Relaxed surfaces of AgBiO3 (R-3)

Miller indices refer to the conventional cell with roughly a = 5.6 Å, c = 16.0 Å. A slab's termination, or an adsorbate's site, needn't be the most stable one. Unless it was free, the lattice is the bulk crystal's, which may come from another functional.

A (0001) slab (6 Ag, 6 Bi and 18 O atoms), relaxed in r2SCAN+rVV10:
30
Lattice="5.6821 0 0 -2.8411 4.9208 0 0 0 28.7758" pbc="T T F"
Ag 0 0 7.743
O 2.18 0.031 8.052
O 4.566 1.873 8.052
O 1.778 3.018 8.052
Bi 0 3.281 9.151
Bi 2.841 1.64 9.3
O 1.038 1.89 10.419
O -1.723 3.077 10.419
O 0.685 4.875 10.419
Ag 0 0 11.237
Ag 0 3.281 12.416
O 1.69 0.187 13.204
O 4.675 1.37 13.204
O 2.158 3.364 13.204
Bi 2.841 1.64 14.225
Bi 0 0 14.551
O 3.848 0.27 15.572
O 1.151 1.453 15.572
O 3.524 3.197 15.572
Ag 0 3.281 16.359
Ag 2.841 1.64 17.538
O -0.685 1.686 18.356
O 1.723 3.485 18.356
O -1.038 4.671 18.356
Bi 0 0 19.476
Bi 0 3.281 19.625
O 0.661 1.61 20.723
O -1.778 3.544 20.723
O 1.117 4.688 20.723
Ag 2.841 1.64 21.033
